Relaxed point defects in PbMg39O40 (C2/m)

Each is one defect in a periodic cell, named by the atoms that it adds and removes. Nearby atoms may have rearranged, and its site needn't be the most stable one. Unless it was free, the lattice is the bulk crystal's, which may come from another functional.

O in place of one Mg atom (Mg38O41Pb, charge +2), loosely relaxed in r2SCAN:
80
Lattice="-2.4481 0 8.658 -7.3479 -6.0013 -0.0006 7.3479 -6.0013 0.0006" pbc="T T T"
Mg 0.012 -5.999 0.001
O 3.695 -5.94 0.008
O 3.805 -8.811 0.109
Mg -2.349 -7.584 0.91
O 1.228 -7.501 0.882
Mg 4.886 -7.441 0.927
O 1.232 -4.493 0.865
Mg 4.846 -4.459 0.889
Mg -2.433 -4.39 0.851
O 1.293 -1.496 0.867
O 1.184 -10.476 1.033
O -1.212 -9.019 1.745
Mg 2.509 -8.962 1.67
O -1.255 -5.996 1.687
Mg 2.445 -5.999 1.736
O -1.172 -2.976 1.734
Mg 2.472 -3.023 1.742
Mg -4.887 -5.965 1.806
O 6.131 -5.992 1.756
O -3.672 -7.464 2.534
O -3.66 -4.497 2.546
Mg 0.018 -7.502 2.612
O 3.675 -7.478 2.644
Mg 0.005 -4.509 2.592
O 3.684 -4.489 2.606
Mg -0.015 -10.454 2.703
Mg -0.001 -1.542 2.658
Mg -2.42 -5.998 3.432
Mg -2.436 -2.998 3.436
Mg -2.461 -8.989 3.47
O 1.219 -9.032 3.548
O -6.121 -5.99 3.508
O 1.205 -6.004 3.462
Mg 4.847 -5.999 3.515
O 1.234 -2.994 3.452
Mg -4.813 -4.486 4.223
Mg -4.904 -7.512 4.32
O -1.241 -7.489 4.299
Mg 2.415 -7.511 4.335
O -1.239 -4.501 4.309
Mg 2.432 -4.506 4.325
O -1.242 -1.527 4.307
O -1.221 -10.512 4.359
O -3.695 -8.986 5.171
Mg -0.084 -8.947 5.245
Mg -7.4 -6.068 5.18
O -3.69 -5.988 5.164
Mg -0.024 -6.001 5.191
O 3.628 -6.002 5.205
O -3.727 -3.045 5.208
Mg -0.009 -3.043 5.175
Mg -2.433 -10.45 6.008
O -6.131 -7.505 6.045
Mg -2.442 -7.486 6.039
Mg -2.521 -1.59 5.973
O 1.209 -7.537 6.08
Mg -2.448 -4.513 6.051
O 1.213 -4.499 6.059
O -6.187 -4.646 6.288
O -8.71 -6.2 6.767
Mg -4.918 -8.984 6.889
O -1.317 -8.926 6.874
Mg -4.771 -6.078 6.876
O -1.239 -5.997 6.922
Mg 2.371 -6.003 6.889
O -1.243 -3.038 6.922
Mg -4.942 -2.984 7.016
O -6.847 -4.804 7.621
Mg -7.345 -7.595 7.688
O -3.692 -10.45 7.775
Mg 0.007 -7.57 7.806
O -3.696 -7.496 7.805
O -3.7 -4.504 7.783
Mg -0.011 -4.533 7.785
O -3.669 -1.497 7.8
O -6.186 -5.89 8.438
Pb -2.361 -11.939 8.609
Mg -2.38 -8.931 8.628
O -6.111 -8.949 8.652
Mg -2.446 -3.074 8.653

O in place of one Mg atom (Mg38O41Pb, charge +4), loosely relaxed in r2SCAN:
80
Lattice="-2.4481 0 8.658 -7.3479 -6.0013 -0.0006 7.3479 -6.0013 0.0006" pbc="T T T"
Mg 0.022 -8.938 0.018
Mg 0.017 -6.009 0.003
Mg 0.009 -3.078 0
O -3.617 -6.103 0.05
Mg -2.394 -7.572 0.907
O 1.264 -7.53 0.854
Mg -2.379 -4.598 0.894
O 1.23 -4.513 0.863
Mg 4.85 -4.463 0.901
O 1.257 -1.523 0.89
O 1.18 -10.464 1.029
Mg 4.953 -7.41 0.954
O -1.2 -6.029 1.727
Mg 2.447 -6.012 1.729
O -1.254 -2.993 1.673
O -1.218 -9.017 1.751
Mg 2.389 -8.996 1.792
Mg -4.839 -5.997 1.751
O 6.133 -5.987 1.762
Mg 2.471 -3.042 1.758
O 3.674 -7.537 2.544
O -3.659 -4.488 2.522
O -3.672 -7.497 2.595
Mg 0 -7.495 2.607
Mg 0.019 -4.518 2.601
O 3.685 -4.517 2.61
Mg -0.016 -10.469 2.703
Mg 0.016 -1.541 2.657
Mg -2.429 -3.014 3.417
Mg -2.46 -8.996 3.468
O 1.227 -9.021 3.541
O -6.12 -5.974 3.521
Mg -2.42 -6.007 3.451
O 1.226 -6.018 3.459
Mg 4.855 -6 3.503
O 1.225 -3.002 3.461
Mg -4.792 -4.506 4.188
Mg -4.918 -7.489 4.33
O -1.25 -7.483 4.325
Mg 2.43 -7.495 4.316
O -1.234 -4.501 4.302
Mg 2.434 -4.51 4.326
O -1.24 -1.517 4.289
O -1.208 -10.507 4.369
O -3.675 -8.985 5.19
Mg -0.08 -8.916 5.178
Mg -7.403 -6.073 5.166
O -3.727 -5.957 5.196
Mg -0.017 -5.973 5.17
O 3.652 -6.021 5.201
O -3.695 -3.024 5.165
Mg -0.01 -3.032 5.186
Mg -2.444 -10.479 5.995
Mg -2.504 -7.434 6.018
Mg -2.439 -4.508 6.036
Mg -2.446 -1.563 5.967
O -6.128 -7.465 6.065
O 1.208 -7.534 6.084
O 1.218 -4.498 6.062
O -6.241 -4.399 6.389
O -8.633 -6.121 6.81
Mg -4.773 -2.937 6.849
Mg -4.916 -8.988 6.897
O -1.312 -8.934 6.884
O -1.251 -5.984 6.911
Mg 2.38 -5.994 6.882
O -1.245 -3.011 6.924
Mg -4.85 -6.071 6.978
O -6.91 -4.235 7.643
Mg -0.078 -7.423 7.736
O -3.682 -10.48 7.78
Mg -7.3 -7.547 7.753
O -3.659 -7.519 7.794
O -3.716 -4.499 7.78
Mg -0.015 -4.497 7.78
O -3.713 -1.515 7.817
O -6.223 -3.239 8.395
Pb -9.673 -5.957 8.629
O 1.245 -6.053 8.655
O 1.233 -3.011 8.657

O in place of one Mg atom (Mg38O41Pb, charge -2), loosely relaxed in r2SCAN:
80
Lattice="-2.4481 0 8.658 -7.3479 -6.0013 -0.0006 7.3479 -6.0013 0.0006" pbc="T T T"
O -3.519 -6.188 0.03
O 3.797 -8.832 0.06
O -5.272 -4.732 0.533
O 1.228 -7.407 0.839
Mg -2.569 -4.507 0.785
Mg -2.403 -7.538 0.867
Mg 4.927 -7.468 0.878
O 1.228 -4.525 0.86
Mg 4.888 -4.486 0.869
O 1.352 -1.692 0.944
O 0.916 -9.98 1.144
Mg 2.529 -8.97 1.674
O -1.196 -6.009 1.738
Mg 2.451 -6.008 1.718
Mg 2.483 -3.074 1.742
O -1.191 -2.998 1.718
O -1.282 -8.98 1.752
Mg -4.739 -6.137 1.756
O 5.985 -5.996 1.917
O -3.638 -7.537 2.641
Mg 0.023 -7.52 2.598
O 3.645 -7.507 2.622
O -3.617 -4.516 2.63
Mg -0.004 -4.516 2.578
O 3.647 -4.505 2.613
Mg 0.004 -1.532 2.614
Mg -0.084 -10.481 2.736
O -6.116 -6.012 3.401
Mg -2.43 -3.019 3.432
Mg -2.453 -8.988 3.483
O 1.212 -8.969 3.531
Mg -2.402 -6.001 3.454
O 1.224 -6.001 3.46
Mg 4.85 -6.026 3.523
O 1.226 -3.023 3.476
Mg -4.889 -7.51 4.325
O -1.221 -7.485 4.315
Mg 2.423 -7.526 4.335
Mg -4.872 -4.486 4.296
O -1.212 -4.514 4.318
Mg 2.432 -4.506 4.334
O -1.221 -1.566 4.279
O -1.246 -10.476 4.357
O -3.693 -8.992 5.151
Mg -7.293 -5.977 5.206
O -3.652 -6.011 5.165
Mg -0.008 -6.014 5.189
O 3.637 -6.007 5.182
O -3.647 -3.017 5.15
Mg -0.015 -3.015 5.18
Mg 0.007 -9.035 5.294
O -6.027 -4.518 5.928
O -6.103 -7.519 6.021
Mg -2.458 -7.465 6.028
Mg -2.46 -4.509 6.047
O 1.197 -4.507 6.031
Mg -2.465 -1.575 5.995
Mg -2.401 -10.467 6.051
O 1.202 -7.494 6.062
O -8.574 -6.175 6.644
Mg -4.931 -8.963 6.877
O -1.323 -8.887 6.857
Mg -4.948 -5.965 6.935
O -1.225 -5.974 6.906
Mg 2.423 -6.007 6.897
Mg -4.988 -3.063 6.945
O -1.218 -3.036 6.921
O -3.795 -10.348 7.673
O -3.742 -1.631 7.675
Mg 0.005 -7.576 7.797
Mg -7.281 -7.48 7.767
O -3.671 -7.459 7.756
O -3.678 -4.518 7.779
Mg 0.005 -4.513 7.78
Mg -2.476 -8.856 8.528
Mg -2.453 -5.976 8.645
Pb -9.651 -5.942 8.576
Mg -2.452 -3.05 8.642
O 1.233 -3.038 8.645
O 1.256 -5.966 8.651

O in place of one Mg atom (Mg38O41Pb, charge -4), loosely relaxed in r2SCAN:
80
Lattice="-2.4481 0 8.658 -7.3479 -6.0013 -0.0006 7.3479 -6.0013 0.0006" pbc="T T T"
O 3.774 -8.852 0.03
O 3.71 -5.956 -0.001
O 3.68 -3.039 0.025
Pb 0.247 -11.75 0.058
O -5.034 -5.259 0.176
Mg -2.626 -4.567 0.696
O 1.257 -7.374 0.795
Mg -2.375 -7.61 0.947
Mg 4.94 -7.478 0.852
O 1.224 -4.522 0.86
Mg 4.896 -4.494 0.893
O 1.289 -1.709 1.019
O 0.732 -9.849 1.278
Mg 2.464 -9.131 1.51
Mg 2.444 -6.029 1.723
Mg 2.467 -3.071 1.732
O -1.223 -3.023 1.713
Mg -4.836 -6.095 1.848
O -1.139 -6.05 1.792
O -1.463 -8.989 1.89
O 5.939 -6.011 1.977
Mg 0.038 -7.616 2.57
O 3.615 -7.535 2.608
O -3.663 -4.535 2.593
Mg -0.012 -4.528 2.571
O 3.593 -4.524 2.641
Mg -0.037 -1.538 2.614
O -3.692 -7.506 2.663
Mg -0.164 -10.458 2.767
Mg -2.396 -6.011 3.438
Mg -2.467 -3.019 3.399
Mg -2.515 -8.992 3.532
O -6.151 -6.011 3.452
O 1.218 -6.01 3.472
O 1.199 -3.028 3.502
O 1.178 -8.959 3.641
Mg 4.811 -6.047 3.551
Mg -4.917 -7.513 4.327
O -1.233 -7.483 4.333
Mg 2.412 -7.53 4.328
Mg -4.897 -4.455 4.283
O -1.226 -4.514 4.302
O -1.247 -1.584 4.279
O -1.281 -10.475 4.387
Mg 2.403 -4.506 4.351
O -3.634 -6.001 5.141
O -3.652 -3.021 5.126
O -3.718 -8.984 5.151
Mg -7.307 -5.962 5.204
Mg -0.001 -6.01 5.183
O 3.6 -6.009 5.182
Mg -0.035 -2.984 5.218
Mg 0.015 -9.039 5.311
O -6.002 -4.53 5.936
O -6.104 -7.477 6.015
Mg -2.411 -7.474 6.012
Mg -2.431 -4.491 6.032
O 1.189 -4.486 6.039
Mg -2.483 -1.582 6.047
Mg -2.415 -10.484 6.067
O 1.204 -7.473 6.072
O -8.636 -6.148 6.58
O -1.268 -8.9 6.833
Mg -4.798 -5.962 6.843
Mg -4.947 -8.899 6.925
O -1.194 -5.96 6.889
Mg 2.468 -6.001 6.937
Mg -4.979 -3.064 6.937
O -1.248 -3.052 6.89
O -3.81 -10.302 7.64
O -3.521 -7.507 7.673
O -3.616 -4.489 7.738
O -3.775 -1.654 7.66
Mg 0.027 -7.526 7.78
Mg 0.003 -4.452 7.784
Mg -7.182 -7.021 7.853
Mg -2.387 -8.862 8.489
O -5.501 -6.288 8.565
Mg -2.469 -5.979 8.641
Mg -2.44 -2.985 8.623

O in place of one Mg atom (Mg38O41Pb, charge +1, atomic moments summing to 0.9 μB), loosely relaxed in r2SCAN:
80
Lattice="-2.4481 0 8.658 -7.3479 -6.0013 -0.0006 7.3479 -6.0013 0.0006" pbc="T T T"
Mg 0.012 -6.005 0.018
O 3.691 -5.981 0.011
Mg 0.007 -3.084 0.016
O 3.674 -3.027 0.004
O 3.762 -8.872 0.104
O -3.617 -6.161 0.12
Mg -2.499 -4.51 0.836
Mg -2.41 -7.54 0.908
O 1.231 -7.499 0.875
Mg 4.881 -7.477 0.923
O 1.231 -4.505 0.883
Mg 4.84 -4.47 0.891
O 1.253 -1.532 0.883
O 1.168 -10.461 1.026
O -1.237 -9.014 1.737
Mg 2.473 -8.987 1.696
O -1.21 -6 1.743
Mg 2.438 -6.01 1.739
O -1.2 -2.987 1.738
Mg -4.825 -5.993 1.757
O 6.11 -6.003 1.754
Mg 2.464 -3.033 1.762
O -3.686 -7.513 2.624
Mg 0.001 -7.493 2.602
O 3.672 -7.491 2.63
O -3.663 -4.499 2.591
Mg -0.009 -4.516 2.606
O 3.66 -4.508 2.607
Mg -0.022 -10.451 2.688
Mg 0.002 -1.548 2.653
Mg -2.446 -3.012 3.445
Mg -2.487 -8.988 3.467
O 1.213 -8.992 3.472
O -6.141 -6.015 3.459
Mg -2.429 -6.007 3.461
O 1.212 -6.005 3.483
Mg 4.828 -5.997 3.511
O 1.212 -3.005 3.474
Mg -4.837 -4.493 4.25
O -1.283 -10.506 4.31
Mg -4.911 -7.493 4.341
O -1.249 -7.483 4.312
Mg 2.413 -7.522 4.338
O -1.242 -4.495 4.335
Mg 2.424 -4.503 4.338
O -1.247 -1.522 4.31
Mg -7.42 -6.057 5.143
O -3.718 -8.994 5.189
Mg -0.115 -8.924 5.205
O -3.708 -5.983 5.211
Mg -0.031 -5.995 5.203
O 3.631 -6.009 5.219
O -3.702 -3.022 5.219
Mg -0.014 -3.03 5.21
O -6.246 -4.483 5.719
Mg -2.43 -10.433 6.009
Mg -2.488 -1.569 5.993
O -6.137 -7.47 6.066
Mg -2.482 -7.465 6.059
O 1.21 -7.533 6.084
Mg -2.459 -4.516 6.072
O 1.211 -4.501 6.069
O -8.651 -6.133 6.796
Mg -4.921 -8.981 6.907
O -1.342 -8.904 6.855
O -1.231 -5.986 6.937
Mg 2.371 -6.004 6.899
O -1.238 -3.007 6.938
Mg -4.858 -6.058 7.026
Mg -4.909 -2.985 7.006
O -6.334 -4.552 7.146
O -3.695 -10.464 7.775
Mg -0.017 -7.587 7.79
Mg -7.271 -7.521 7.775
O -3.68 -7.508 7.808
O -3.664 -4.502 7.806
Mg -0.009 -4.518 7.801
O -3.669 -1.501 7.803
Mg -2.397 -8.923 8.625
Pb -9.693 -5.923 8.63

O in place of one Mg atom (Mg38O41Pb, charge +3, atomic moments summing to 0.9 μB), loosely relaxed in r2SCAN:
80
Lattice="-2.4481 0 8.658 -7.3479 -6.0013 -0.0006 7.3479 -6.0013 0.0006" pbc="T T T"
Mg 0.024 -8.928 -0.001
Mg 0.012 -6.009 0
O 3.679 -3.032 -0.001
O -3.595 -6.135 0.063
Mg -2.405 -7.563 0.901
O 1.259 -7.529 0.858
Mg 4.949 -7.418 0.943
Mg -2.397 -4.604 0.872
O 1.231 -4.511 0.863
Mg 4.849 -4.466 0.895
O 1.252 -1.522 0.888
O 1.181 -10.465 1.033
O -1.219 -9.017 1.748
Mg -4.811 -6.006 1.741
O -1.193 -6.021 1.731
Mg 2.44 -6.014 1.726
O -1.253 -2.991 1.673
Mg 2.397 -9 1.779
O 6.134 -5.99 1.762
Mg 2.473 -3.042 1.758
O 3.677 -7.539 2.543
O -3.656 -4.489 2.53
O -3.676 -7.507 2.609
Mg -0.004 -7.492 2.608
Mg 0.015 -4.522 2.598
O 3.684 -4.524 2.605
Mg -0.02 -10.464 2.707
Mg 0.015 -1.541 2.661
Mg -2.43 -3.017 3.418
Mg -2.469 -8.988 3.47
O 1.228 -9.024 3.536
O -6.122 -5.975 3.519
Mg -2.42 -6.015 3.451
O 1.227 -6.017 3.462
Mg 4.858 -5.997 3.505
O 1.216 -3.004 3.455
Mg -4.796 -4.509 4.196
Mg -4.91 -7.497 4.332
O -1.245 -7.481 4.321
Mg 2.426 -7.495 4.317
O -1.236 -4.5 4.306
Mg 2.435 -4.504 4.324
O -1.24 -1.517 4.294
O -1.212 -10.503 4.369
O -3.694 -8.992 5.187
Mg -0.079 -8.916 5.2
Mg -7.394 -6.062 5.176
O -3.725 -5.959 5.198
Mg -0.017 -5.981 5.173
O 3.656 -6.019 5.2
O -3.693 -3.024 5.165
Mg -0.006 -3.031 5.19
Mg -2.445 -10.452 5.999
Mg -2.506 -7.446 6.026
Mg -2.441 -4.513 6.045
Mg -2.449 -1.561 5.967
O -6.132 -7.472 6.06
O 1.216 -7.527 6.077
O 1.218 -4.5 6.061
O -6.225 -4.407 6.356
O -8.63 -6.118 6.812
Mg -4.916 -8.982 6.898
O -1.336 -8.9 6.871
O -1.243 -5.979 6.914
Mg 2.38 -5.998 6.879
O -1.241 -3.003 6.925
Mg -4.784 -2.945 6.855
Mg -4.867 -6.061 6.991
O -6.909 -4.225 7.641
Mg -0.075 -7.449 7.73
O -3.687 -10.48 7.778
Mg -7.273 -7.542 7.763
O -3.667 -7.512 7.796
O -3.704 -4.497 7.779
Mg -0.01 -4.501 7.783
O -3.704 -1.516 7.811
O -6.206 -3.206 8.423
Pb -9.697 -5.943 8.628
O 1.246 -6.06 8.656
Mg -2.44 -3.086 8.654

O in place of one Mg atom (Mg38O41Pb, charge -3, atomic moments summing to 0.9 μB), relaxed in r2SCAN:
80
Lattice="-2.4481 0 8.658 -7.3479 -6.0013 -0.0006 7.3479 -6.0013 0.0006" pbc="T T T"
O 3.812 -8.792 0.035
Pb -7.042 -5.78 0.017
O -4.963 -4.875 0.354
Mg -2.658 -4.535 0.721
O 1.234 -7.376 0.81
Mg -2.39 -7.571 0.89
Mg 4.953 -7.454 0.863
O 1.218 -4.517 0.858
Mg 4.898 -4.487 0.883
O 1.365 -1.694 0.96
O 0.767 -9.887 1.23
Mg 2.486 -9.079 1.558
O -1.199 -6.02 1.743
Mg 2.446 -6.028 1.722
Mg 2.478 -3.086 1.745
O -1.193 -2.991 1.722
O -1.416 -8.961 1.834
Mg -4.761 -6.128 1.789
O 5.972 -5.996 1.926
Mg 0.021 -7.573 2.582
O 3.628 -7.523 2.615
O -3.623 -4.53 2.637
Mg -0.02 -4.521 2.565
O 3.619 -4.523 2.628
Mg -0.009 -1.523 2.606
O -3.671 -7.525 2.661
Mg -0.121 -10.463 2.758
O -6.127 -6.018 3.423
Mg -2.452 -3.012 3.411
Mg -2.488 -8.985 3.51
Mg -2.404 -6.004 3.452
O 1.211 -6.007 3.461
Mg 4.835 -6.037 3.526
O 1.214 -3.029 3.478
O 1.184 -8.962 3.605
Mg -4.903 -7.514 4.323
O -1.235 -7.477 4.33
Mg 2.417 -7.531 4.325
Mg -4.886 -4.469 4.292
O -1.218 -4.512 4.315
Mg 2.418 -4.516 4.336
O -1.231 -1.568 4.28
O -1.265 -10.481 4.374
O -3.705 -8.994 5.157
Mg -7.286 -5.972 5.203
O -3.656 -6.01 5.17
Mg -0.006 -6.016 5.185
O 3.629 -6.008 5.183
O -3.646 -3.015 5.153
Mg -0.023 -3.013 5.176
Mg 0.01 -9.036 5.309
O -6.015 -4.522 5.939
O -6.104 -7.528 6.006
Mg -2.448 -7.461 6.027
Mg -2.457 -4.499 6.044
O 1.197 -4.506 6.03
Mg -2.474 -1.561 6.028
Mg -2.406 -10.478 6.054
O 1.204 -7.478 6.068
O -8.565 -6.172 6.623
O -1.309 -8.885 6.847
Mg -4.932 -8.961 6.886
Mg -4.913 -5.977 6.9
O -1.221 -5.961 6.901
Mg 2.46 -6.014 6.928
Mg -4.971 -3.043 6.941
O -1.215 -3.034 6.917
O -3.791 -10.343 7.666
O -3.633 -7.474 7.736
O -3.732 -1.618 7.678
Mg -7.277 -7.471 7.768
Mg 0.021 -7.547 7.791
O -3.675 -4.512 7.774
Mg 0.005 -4.508 7.784
Mg -2.437 -8.842 8.518
O -5.852 -6.297 8.613
Mg -2.463 -5.966 8.65
O 1.224 -3.059 8.643
Mg -2.463 -3.002 8.643
O 1.255 -5.952 8.655

O in place of one Pb atom (Mg39O41, charge -2), loosely relaxed in r2SCAN:
80
Lattice="-2.4481 0 8.658 -7.3479 -6.0013 -0.0006 7.3479 -6.0013 0.0006" pbc="T T T"
O 1.061 -11.058 0.146
Mg -2.473 -7.528 0.846
Mg 4.994 -7.445 0.823
Mg -2.463 -4.515 0.847
Mg 4.954 -4.549 0.821
O 1.232 -7.482 0.858
O 1.215 -4.547 0.855
O 1.292 -1.67 0.929
O 1.209 -10.205 1.372
Mg -5.025 -6.023 1.632
O -1.27 -9.007 1.734
O -1.23 -6.017 1.721
Mg 2.45 -5.993 1.724
O -1.241 -3.015 1.706
Mg 2.46 -3.038 1.725
Mg 2.546 -8.895 1.766
O 6.015 -6 1.865
Mg -0.013 -1.483 2.5
O -3.674 -7.5 2.593
Mg -0.003 -7.528 2.577
O 3.662 -7.493 2.616
O -3.654 -4.498 2.591
Mg -0.004 -4.507 2.579
O 3.638 -4.504 2.606
Mg -0.149 -10.553 2.676
Mg -2.466 -6.009 3.436
Mg -2.485 -9.009 3.465
O 1.215 -8.956 3.529
O -6.143 -6.031 3.459
O 1.214 -6.008 3.457
Mg 4.86 -6.021 3.494
Mg -2.433 -3.003 3.46
O 1.211 -3.035 3.471
O -1.255 -10.482 4.344
Mg -4.908 -7.521 4.291
O -1.241 -7.501 4.316
Mg -4.909 -4.502 4.282
O -1.235 -4.519 4.315
Mg 2.436 -4.503 4.345
O -1.229 -1.552 4.295
Mg 2.433 -7.501 4.359
Mg -7.336 -6.061 5.129
O -3.685 -8.993 5.166
Mg -0.02 -8.991 5.183
O -3.677 -6.012 5.173
Mg -0.009 -6.007 5.189
O 3.652 -6.016 5.196
O -3.672 -3.02 5.166
Mg -0.012 -3.005 5.18
O -6.1 -7.523 6.029
O -6.089 -4.506 6.013
O 1.182 -4.517 6.036
Mg -2.461 -7.527 6.055
O 1.198 -7.503 6.058
Mg -2.461 -4.51 6.052
Mg -2.454 -1.486 6.115
Mg -2.446 -10.577 6.157
O -8.477 -6.07 6.698
Mg -4.941 -8.993 6.905
O -1.22 -8.997 6.901
Mg -4.886 -6.034 6.904
O -1.232 -6.012 6.912
Mg -4.9 -3.021 6.903
O -1.239 -3.024 6.914
Mg 2.508 -6.007 6.971
Mg -7.296 -4.562 7.625
O -3.81 -10.397 7.699
O -3.76 -1.616 7.721
Mg -7.451 -7.46 7.814
O -3.67 -7.502 7.781
Mg -0.005 -7.519 7.79
O -3.681 -4.536 7.775
Mg -0.001 -4.498 7.786
Mg -2.463 -9.142 8.642
O -6.103 -6.019 8.63
Mg -2.452 -6.021 8.647
O -6.16 -3.043 8.642
O 1.208 -3.012 8.646
Mg -2.453 -2.943 8.646
O 1.221 -6.019 8.653

O in place of one Pb atom (Mg39O41, charge -4), loosely relaxed in r2SCAN:
80
Lattice="-2.4481 0 8.658 -7.3479 -6.0013 -0.0006 7.3479 -6.0013 0.0006" pbc="T T T"
O -3.701 -6.001 0.007
Mg 0.005 -5.998 0.003
Mg 0.1 -8.912 0.076
Mg 0.099 -3.088 0.071
Mg 5.339 -7.3 0.551
Mg 5.333 -4.695 0.554
Mg -2.43 -7.543 0.824
Mg -2.432 -4.461 0.827
O 1.249 -7.452 0.888
O 1.25 -4.55 0.888
O 1.304 -1.63 0.949
O 1.304 -10.372 0.95
Mg 2.526 -8.974 1.726
Mg -4.972 -6.001 1.661
Mg 2.542 -6.002 1.734
Mg 2.525 -3.027 1.727
O -1.182 -8.97 1.77
O -1.206 -6 1.774
O -1.184 -3.028 1.765
O 6.076 -6.001 1.936
Mg 0.008 -10.525 2.548
Mg 0.009 -1.477 2.546
O -3.645 -7.496 2.579
Mg 0.007 -7.501 2.629
O -3.645 -4.504 2.581
Mg 0.007 -4.5 2.626
O 3.623 -7.505 2.656
O 3.623 -4.498 2.655
O -6.097 -6.002 3.44
Mg -2.464 -6.001 3.446
Mg -2.446 -9.056 3.468
O 1.215 -8.988 3.485
O 1.194 -6 3.492
Mg 4.887 -6 3.522
O 1.212 -3.013 3.484
Mg -2.446 -2.946 3.466
O -1.195 -10.486 4.303
Mg -4.896 -7.49 4.275
O -1.237 -7.497 4.347
Mg 2.457 -7.53 4.339
Mg -4.897 -4.511 4.276
O -1.235 -4.505 4.345
Mg 2.459 -4.471 4.341
O -1.199 -1.516 4.308
O -3.728 -8.927 5.116
O -3.724 -3.072 5.117
Mg -0.063 -9.046 5.194
Mg -7.379 -6 5.156
O -3.678 -6 5.153
Mg -0.058 -6.002 5.194
O 3.617 -6.003 5.186
Mg -0.061 -2.958 5.193
O -6.125 -7.469 6.007
O 1.19 -7.518 6.037
O -6.125 -4.532 6.008
O 1.191 -4.487 6.039
Mg -2.498 -7.554 6.097
Mg -2.495 -4.455 6.093
Mg -2.596 -10.7 6.545
Mg -2.587 -1.322 6.508
O -8.406 -6.002 6.83
Mg 2.307 -6.007 6.816
O -1.177 -8.981 6.949
Mg -5.006 -8.85 6.854
Mg -4.912 -5.999 6.919
O -1.195 -6.001 6.926
Mg -5.004 -3.155 6.857
O -1.178 -3.025 6.945
O -3.696 -2.262 7.743
O -3.699 -9.729 7.754
Mg -7.425 -7.46 7.843
Mg 0.032 -7.524 7.809
O -3.673 -7.298 7.796
O -3.673 -4.692 7.796
Mg -7.423 -4.542 7.844
Mg 0.032 -4.479 7.809
O 3.825 -5.996 7.905
O 1.193 -6.002 8.617
O -6.178 -3.057 8.619
O 1.166 -2.944 8.62

O in place of one Pb atom (Mg39O41, charge +1, atomic moments summing to 0.9 μB), loosely relaxed in r2SCAN:
80
Lattice="-2.4481 0 8.658 -7.3479 -6.0013 -0.0006 7.3479 -6.0013 0.0006" pbc="T T T"
Mg 0.021 -9.044 0.001
O 3.705 -5.997 0.005
Mg 0.075 -3.051 0.054
O 6.905 -6.269 0.155
Mg 4.877 -4.429 0.791
O 1.304 -10.403 0.917
Mg 4.778 -7.578 0.912
Mg -2.45 -7.486 0.852
O 1.245 -7.485 0.869
Mg -2.448 -4.507 0.858
O 1.249 -4.521 0.874
O 1.316 -1.614 0.921
O 6.215 -6.101 1.43
O -1.211 -9.026 1.708
Mg 2.458 -8.988 1.741
Mg -4.932 -5.982 1.68
O -1.216 -5.998 1.725
Mg 2.449 -6 1.732
O -1.206 -2.98 1.713
Mg 2.513 -3.039 1.754
Mg 0.096 -10.441 2.556
O -3.652 -7.511 2.593
Mg 0.013 -7.491 2.593
O 3.707 -7.471 2.621
O -3.648 -4.477 2.606
Mg 0.008 -4.522 2.604
O 3.728 -4.541 2.583
Mg 0.087 -1.57 2.595
O -6.126 -6.005 3.406
Mg -2.418 -9.01 3.453
O 1.249 -8.98 3.484
Mg -2.446 -5.997 3.456
O 1.244 -5.996 3.479
Mg -2.428 -3.005 3.467
O 1.251 -3.026 3.461
Mg 4.814 -5.985 3.601
O -1.213 -10.533 4.23
O -1.221 -1.479 4.247
Mg -4.871 -7.496 4.306
O -1.208 -7.504 4.326
Mg -4.88 -4.507 4.305
O -1.218 -4.482 4.33
Mg 2.443 -4.483 4.347
Mg 2.437 -7.501 4.366
Mg -7.32 -5.993 5.138
O -3.659 -9.005 5.175
Mg -0.013 -9.013 5.179
O -3.67 -5.987 5.185
Mg -0.011 -5.996 5.192
Mg 0.011 -2.995 5.189
O 3.663 -6.003 5.254
O -3.661 -2.947 5.259
O -6.114 -7.499 6.02
O -6.128 -4.518 6.011
Mg -2.355 -1.452 6.042
Mg -2.44 -10.521 6.127
Mg -2.447 -7.502 6.057
O 1.265 -7.497 6.108
Mg -2.45 -4.485 6.064
O 1.199 -4.481 6.054
O -8.504 -6.005 6.783
O -1.22 -9.009 6.912
Mg -4.93 -8.927 6.889
Mg -4.912 -6.006 6.909
O -1.219 -5.99 6.926
Mg 2.402 -5.902 6.914
Mg -5.006 -3.123 6.86
O -1.245 -2.97 6.935
O -3.773 -10.381 7.727
Mg -7.392 -7.451 7.784
O -3.675 -7.475 7.782
Mg -0.008 -7.504 7.787
Mg -7.442 -4.561 7.809
Mg -0.008 -4.487 7.785
O -3.675 -4.44 7.789
O -3.584 -1.287 8.03
O -6.136 -8.986 8.643
O -6.126 -5.99 8.643
O -6.086 -2.985 8.628
Mg -2.44 -6.017 8.655
